Relaxed structures from a DFT study of the Σ51 (117)[1-10] symmetric tilt grain boundary in rock-salt TiC

They can include metastable forms and reference structures, such as a clean host or a free molecule. Learned potentials proposed many of the starting structures, and made any amorphous part.

One form of the boundary (42 C and 42 Ti atoms), relaxed in r2SCAN:
84
Lattice="3.0601 0 0 1.53 10.9266 0 0 0 26.4256" pbc="T T T"
C 3.06 0.054 0.101
Ti 1.53 1.55 0.391
C 3.06 3.066 0.68
Ti 1.53 4.564 1.042
C 3.06 6.055 1.376
Ti 1.53 7.546 1.676
C 3.06 9.03 1.976
Ti 1.53 10.533 2.199
C 1.53 1.114 2.479
Ti 3.06 2.623 2.758
C 1.53 4.141 3.135
Ti 3.06 5.631 3.502
C 1.53 7.12 3.895
Ti 3.06 8.646 4.099
C 1.53 10.102 4.38
Ti 1.53 0.644 4.525
C 3.06 2.207 4.797
Ti 1.53 3.668 5.129
C 3.06 5.151 5.732
Ti 1.53 6.805 5.949
C 3.06 8.195 6.385
Ti 1.53 9.702 6.636
C 1.53 0.332 6.697
Ti 3.06 1.687 6.718
C 3.06 4.338 6.856
Ti 1.53 3.517 8.321
C 3.06 2.104 8.661
Ti 1.53 0.491 8.87
C 1.53 9.928 8.98
Ti 3.06 8.447 9.342
C 1.53 6.972 9.635
Ti 3.06 5.578 10.104
C 1.53 4.055 10.287
Ti 3.06 2.515 10.69
C 1.53 0.997 10.936
Ti 1.53 10.421 11.214
C 3.06 8.921 11.445
Ti 1.53 7.462 11.825
C 3.06 5.942 12.111
Ti 1.53 4.452 12.478
C 3.06 2.96 12.771
Ti 1.53 1.454 13.044
C 1.53 10.872 13.314
Ti 3.06 9.376 13.603
C 1.53 7.861 13.893
Ti 3.06 6.362 14.255
C 1.53 4.872 14.589
Ti 3.06 3.381 14.889
C 1.53 1.896 15.189
Ti 3.06 0.393 15.412
C 3.06 9.812 15.692
Ti 1.53 8.304 15.971
C 3.06 6.786 16.348
Ti 1.53 5.296 16.715
C 3.06 3.807 17.108
Ti 1.53 2.281 17.311
C 3.06 0.824 17.592
Ti 3.06 10.282 17.738
C 1.53 8.72 18.01
Ti 3.06 7.259 18.342
C 1.53 5.775 18.944
Ti 3.06 4.122 19.162
C 1.53 2.732 19.597
Ti 3.06 1.225 19.849
Ti 1.53 9.24 19.931
C 3.06 10.594 19.91
C 1.53 6.588 20.069
Ti 3.06 7.409 21.534
C 1.53 8.822 21.874
Ti 3.06 10.435 22.083
C 3.06 0.998 22.193
Ti 1.53 2.48 22.555
C 3.06 3.954 22.848
Ti 1.53 5.349 23.317
C 3.06 6.871 23.5
Ti 1.53 8.412 23.903
C 3.06 9.929 24.148
Ti 3.06 0.506 24.427
C 1.53 2.005 24.658
Ti 3.06 3.465 25.038
C 1.53 4.985 25.324
Ti 3.06 6.474 25.691
C 1.53 7.967 25.984
Ti 3.06 9.473 26.256

One form of the boundary (40 C and 40 Ti atoms), relaxed in r2SCAN:
80
Lattice="3.0601 0 0 1.53 10.9266 0 0 0 24.6896" pbc="T T T"
C 1.53 7.924 0.193
Ti 3.06 9.43 0.499
C 0 0 0.789
Ti 1.53 1.496 1.079
C 3.06 3.002 1.386
Ti 1.53 4.503 1.663
C 3.06 6 2.024
Ti 1.53 7.509 2.296
C 3.06 8.981 2.625
Ti 1.53 10.475 2.88
C 1.53 1.07 3.205
Ti 3.06 2.551 3.453
C 1.53 4.1 3.812
Ti 3.06 5.635 4.058
C 1.53 7.025 4.551
Ti 3.06 8.51 4.721
C 1.53 10.089 4.993
Ti 1.53 0.63 5.227
C 3.06 2.184 5.644
Ti 1.53 3.726 5.713
C 3.06 1.636 6.962
C 3.06 4.937 6.962
Ti 1.53 6.65 6.962
C 3.06 8.196 6.962
Ti 1.53 9.596 6.962
Ti 1.53 3.726 8.21
C 3.06 2.184 8.279
Ti 1.53 0.63 8.697
C 1.53 10.089 8.93
Ti 3.06 8.51 9.202
C 1.53 7.025 9.373
Ti 3.06 5.635 9.866
C 1.53 4.1 10.111
Ti 3.06 2.551 10.471
C 1.53 1.07 10.719
Ti 1.53 10.475 11.044
C 3.06 8.981 11.298
Ti 1.53 7.509 11.628
C 3.06 6 11.9
Ti 1.53 4.503 12.26
C 3.06 3.002 12.537
Ti 1.53 1.496 12.844
C 0 0 13.134
Ti 3.06 9.43 13.424
C 1.53 7.924 13.731
Ti 3.06 6.424 14.008
C 1.53 4.926 14.369
Ti 3.06 3.418 14.641
C 1.53 1.946 14.97
Ti 3.06 0.451 15.224
C 3.06 9.857 15.549
Ti 1.53 8.376 15.798
C 3.06 6.827 16.157
Ti 1.53 5.292 16.402
C 3.06 3.902 16.895
Ti 1.53 2.416 17.066
C 3.06 0.837 17.338
Ti 3.06 10.296 17.572
C 1.53 8.743 17.989
Ti 3.06 7.201 18.058
Ti 3.06 1.33 19.306
C 1.53 2.73 19.306
Ti 3.06 4.277 19.306
C 1.53 5.989 19.306
C 1.53 9.291 19.306
Ti 3.06 7.201 20.555
C 1.53 8.743 20.624
Ti 3.06 10.296 21.041
C 3.06 0.837 21.275
Ti 1.53 2.416 21.547
C 3.06 3.902 21.718
Ti 1.53 5.292 22.211
C 3.06 6.827 22.456
Ti 1.53 8.376 22.815
C 3.06 9.857 23.064
Ti 3.06 0.451 23.389
C 1.53 1.946 23.643
Ti 3.06 3.418 23.972
C 1.53 4.926 24.244
Ti 3.06 6.424 24.605

One form of the boundary (40 C and 40 Ti atoms), relaxed in r2SCAN:
80
Lattice="3.0601 0 0 1.53 10.9266 0 0 0 24.7694" pbc="T T T"
C 2.295 10.298 0.154
Ti 2.295 0.867 0.48
C 0.765 2.362 0.772
Ti 2.295 3.865 1.069
C 0.765 5.356 1.337
Ti 2.295 6.846 1.597
C 3.825 8.384 1.93
Ti 2.295 9.889 2.203
C 2.295 0.423 2.649
Ti 0.765 1.958 2.89
C 2.295 3.428 3.21
Ti 0.765 4.921 3.457
C 2.295 6.419 3.697
Ti 3.825 7.869 3.892
Ti 2.295 0.127 4.702
C 2.295 9.408 4.802
C 0.765 1.494 5.144
Ti 2.295 3.011 5.341
C 2.295 8.146 5.454
C 0.765 4.592 5.557
Ti 2.295 6.085 5.848
Ti 3.825 8.659 6.643
C 2.295 2.832 7.614
Ti 0.765 4.238 7.566
C 3.825 6.619 7.559
Ti 0.765 1.254 7.813
C 3.825 10.614 8.07
C 3.825 7.666 8.571
Ti 2.295 9.331 8.78
Ti 2.295 6.175 9.254
C 0.765 4.707 9.562
Ti 2.295 3.152 9.819
C 0.765 1.675 10.017
Ti 2.295 0.238 10.438
C 2.295 9.64 10.741
Ti 3.825 8.133 11.103
C 2.295 6.647 11.301
Ti 0.765 5.13 11.631
C 2.295 3.62 11.901
Ti 0.765 2.127 12.206
C 2.295 0.629 12.539
Ti 2.295 10.059 12.865
C 3.825 8.565 13.156
Ti 2.295 7.061 13.454
C 3.825 5.57 13.721
Ti 2.295 4.081 13.981
C 0.765 2.543 14.315
Ti 2.295 1.038 14.588
C 2.295 10.504 15.034
Ti 3.825 8.968 15.274
C 2.295 7.499 15.595
Ti 3.825 6.006 15.842
C 2.295 4.507 16.081
Ti 0.765 3.058 16.277
Ti 2.295 10.799 17.087
C 2.295 1.518 17.187
C 3.825 9.432 17.528
Ti 2.295 7.915 17.725
C 2.295 2.781 17.839
C 3.825 6.335 17.942
Ti 2.295 4.841 18.232
Ti 0.765 2.267 19.028
C 0.765 4.307 19.943
Ti 3.825 6.688 19.951
C 2.295 8.095 19.998
Ti 3.825 9.673 20.198
C 0.765 0.312 20.454
C 0.765 3.261 20.956
Ti 2.295 1.595 21.165
Ti 2.295 4.752 21.639
C 3.825 6.22 21.947
Ti 2.295 7.774 22.204
C 3.825 9.252 22.402
Ti 2.295 10.688 22.823
C 2.295 1.287 23.126
Ti 0.765 2.794 23.487
C 2.295 4.279 23.685
Ti 3.825 5.797 24.015
C 2.295 7.307 24.286
Ti 3.825 8.8 24.59

One form of the boundary (78 C and 78 Ti atoms), relaxed in r2SCAN:
156
Lattice="6.1201 0 0 -1.53 10.9266 0 0 0 24.3674" pbc="T T T"
Ti 0.817 10.074 0.184
Ti 3.874 10.074 0.173
C 0.817 0.626 0.499
C 3.875 0.622 0.517
Ti 2.352 2.127 0.8
Ti 5.405 2.127 0.794
C 0.809 3.628 1.097
C 3.875 3.625 1.095
Ti -0.718 5.14 1.385
Ti 2.34 5.144 1.383
C 0.816 6.664 1.741
C 3.87 6.66 1.725
Ti -0.703 8.14 1.979
Ti 2.334 8.151 1.967
C 3.878 9.649 2.31
C 0.817 9.63 2.402
Ti 0.833 0.247 2.608
Ti 3.865 0.233 2.607
C 2.342 1.684 2.976
C 5.398 1.686 2.966
Ti 0.809 3.156 3.152
Ti 3.867 3.15 3.157
C 2.334 4.72 3.427
C 5.402 4.728 3.44
Ti 3.872 6.171 3.75
Ti 0.804 6.191 3.781
Ti 3.914 9.359 4.254
C -0.748 7.679 4.434
C 2.391 7.683 4.481
Ti 0.789 9.33 4.471
C -0.722 10.696 4.883
C 2.364 10.642 4.966
Ti 2.321 1.28 5.216
Ti 5.391 1.257 5.179
C 0.789 2.813 5.339
C 3.852 2.817 5.339
Ti 2.317 4.218 5.378
Ti 5.387 4.18 5.379
C 2.416 6.672 5.488
C -0.788 6.817 5.527
Ti 2.89 8.657 6.441
Ti 3.84 5.91 7.045
Ti 0.776 6.012 7.033
C 1.143 8.953 7.268
C 2.277 4.536 7.364
C 5.37 4.539 7.355
Ti 0.758 2.952 7.549
Ti 3.807 2.939 7.551
C 2.266 1.442 7.696
C 5.322 1.451 7.725
Ti 0.676 0.034 8.116
Ti 3.784 0.024 8.149
C 3.774 9.383 8.301
C 0.673 9.431 8.457
Ti -0.852 7.955 8.863
C 0.719 6.456 9.044
C 3.786 6.456 9.04
Ti 2.256 7.916 8.953
Ti 2.262 4.908 9.41
Ti 5.332 4.916 9.405
C 0.732 3.41 9.657
C 3.791 3.405 9.659
Ti 2.253 1.936 9.957
Ti 5.312 1.938 9.961
C 0.712 0.423 10.191
C 3.778 0.429 10.216
Ti 0.712 9.879 10.565
Ti 3.764 9.884 10.585
C -0.827 8.367 10.85
C 2.243 8.369 10.905
Ti 0.711 6.843 11.215
Ti 3.781 6.846 11.22
C 2.251 5.356 11.484
C 5.311 5.353 11.485
Ti 0.721 3.851 11.782
Ti 3.784 3.853 11.777
C 2.249 2.35 12.09
C 5.308 2.352 12.092
Ti 0.716 0.852 12.356
Ti 3.773 0.853 12.368
C 0.715 10.304 12.701
C 3.774 10.3 12.683
Ti -0.815 8.8 12.977
Ti 2.238 8.8 12.984
C 0.715 7.301 13.279
C 3.781 7.299 13.281
Ti 2.25 5.783 13.567
Ti 5.308 5.787 13.569
C 0.72 4.267 13.909
C 3.774 4.263 13.925
Ti 2.256 2.776 14.151
Ti 5.293 2.786 14.163
C 0.713 1.278 14.494
C 3.773 1.297 14.586
Ti 0.725 10.694 14.791
Ti 3.757 10.68 14.791
C -0.808 9.241 15.149
C 2.248 9.243 15.159
Ti 0.723 7.776 15.341
Ti 3.781 7.771 15.336
C -0.812 6.199 15.624
C 2.256 6.206 15.611
Ti 0.718 4.756 15.933
Ti 3.786 4.735 15.965
Ti 0.676 1.568 16.438
C 5.338 3.247 16.617
Ti 3.801 1.597 16.655
C 2.2 3.244 16.665
C 5.312 0.23 17.067
C 2.226 0.285 17.149
Ti 2.269 9.646 17.399
Ti -0.801 9.669 17.362
C 0.738 8.11 17.523
C 3.801 8.114 17.522
Ti -0.797 6.747 17.563
Ti 2.273 6.709 17.562
C 5.378 4.11 17.71
C 2.174 4.254 17.671
Ti 1.7 2.27 18.624
Ti 3.814 4.914 19.216
Ti 0.75 5.016 19.228
C 3.447 1.974 19.452
C -0.78 6.388 19.539
C 2.313 6.39 19.547
Ti 0.783 7.987 19.735
Ti 3.832 7.975 19.733
C -0.732 9.476 19.909
C 2.324 9.485 19.88
Ti 0.806 10.902 20.333
Ti 3.914 10.893 20.3
C 0.816 1.543 20.484
C 3.917 1.496 20.641
Ti 5.442 2.971 21.047
Ti 2.334 3.011 21.137
C 0.804 4.471 21.224
C 3.871 4.471 21.228
Ti -0.742 6.01 21.589
Ti 2.328 6.018 21.594
C 0.799 7.521 21.843
C 3.858 7.516 21.84
Ti -0.722 8.989 22.144
Ti 2.337 8.991 22.141
C 0.812 10.498 22.4
C 3.878 10.503 22.374
Ti 3.878 1.048 22.749
Ti 0.826 1.043 22.768
C 5.417 2.56 23.034
C 2.347 2.558 23.088
Ti 0.809 4.08 23.404
Ti 3.879 4.084 23.398
C -0.721 5.573 23.668
C 2.339 5.571 23.668
Ti 0.806 7.074 23.96
Ti 3.869 7.076 23.966
C -0.718 8.575 24.276
C 2.341 8.576 24.274

The cleaved cell (42 C and 42 Ti atoms, net moment 0.8 μB), relaxed in r2SCAN:
84
Lattice="3.0601 0 0 1.53 10.9266 0 0 0 39.4256" pbc="T T F"
Ti 1.532 3.387 7.203
C 3.062 2.073 7.329
Ti 1.532 0.522 7.793
C 1.532 10.01 7.953
Ti 3.062 8.531 8.37
C 1.532 7.029 8.546
Ti 3.062 5.597 8.951
C 1.532 4.031 9.105
Ti 3.062 2.516 9.557
C 1.532 1.019 9.797
Ti 1.532 10.448 10.147
C 3.062 8.941 10.391
Ti 1.532 7.459 10.739
C 3.062 5.936 10.982
Ti 1.532 4.456 11.347
C 3.062 2.961 11.617
Ti 1.532 1.461 11.942
C 1.532 10.888 12.213
Ti 3.062 9.379 12.521
C 1.532 7.862 12.794
Ti 3.062 6.358 13.147
C 1.532 4.869 13.463
Ti 3.062 3.381 13.769
C 1.532 1.902 14.07
Ti 3.062 0.398 14.317
C 3.062 9.817 14.593
Ti 1.532 8.305 14.871
C 3.062 6.783 15.236
Ti 1.532 5.291 15.597
C 3.062 3.808 15.987
Ti 1.532 2.283 16.199
C 3.062 0.828 16.485
Ti 3.062 10.286 16.64
C 1.532 8.72 16.906
Ti 3.062 7.261 17.231
C 1.532 5.774 17.837
Ti 3.062 4.116 18.046
C 1.532 2.735 18.488
Ti 3.062 1.224 18.738
Ti 1.532 9.239 18.83
C 3.062 10.596 18.807
C 1.532 6.59 18.956
Ti 3.062 7.401 20.431
C 1.532 8.818 20.77
Ti 3.062 10.432 20.983
C 3.062 0.995 21.097
Ti 1.532 2.469 21.465
C 3.062 3.949 21.754
Ti 1.532 5.338 22.214
C 3.062 6.869 22.4
Ti 1.532 8.408 22.798
C 3.062 9.93 23.048
Ti 3.062 0.5 23.336
C 1.532 2 23.568
Ti 3.062 3.453 23.945
C 1.532 4.978 24.228
Ti 3.062 6.472 24.571
C 1.532 7.967 24.879
Ti 3.062 9.483 25.153
C 3.062 0.058 25.434
Ti 1.532 1.548 25.74
C 3.062 3.059 26.027
Ti 1.532 4.545 26.344
C 3.062 6.049 26.697
Ti 1.532 7.567 26.961
C 3.062 9.041 27.294
Ti 1.532 10.551 27.542
C 1.532 1.118 27.845
Ti 3.062 2.618 28.122
C 1.532 4.143 28.487
Ti 3.062 5.647 28.716
C 1.532 7.097 29.183
Ti 3.062 8.641 29.378
C 1.532 10.128 29.711
Ti 1.532 0.697 29.916
C 3.062 2.19 30.224
Ti 1.532 3.647 30.466
Ti 1.532 6.838 31.226
C 3.062 5.091 31.408
C 3.062 8.239 31.583
Ti 1.532 9.769 31.732
C 3.062 3.955 32.103
C 1.532 0.41 32.153
Ti 3.062 1.787 32.223
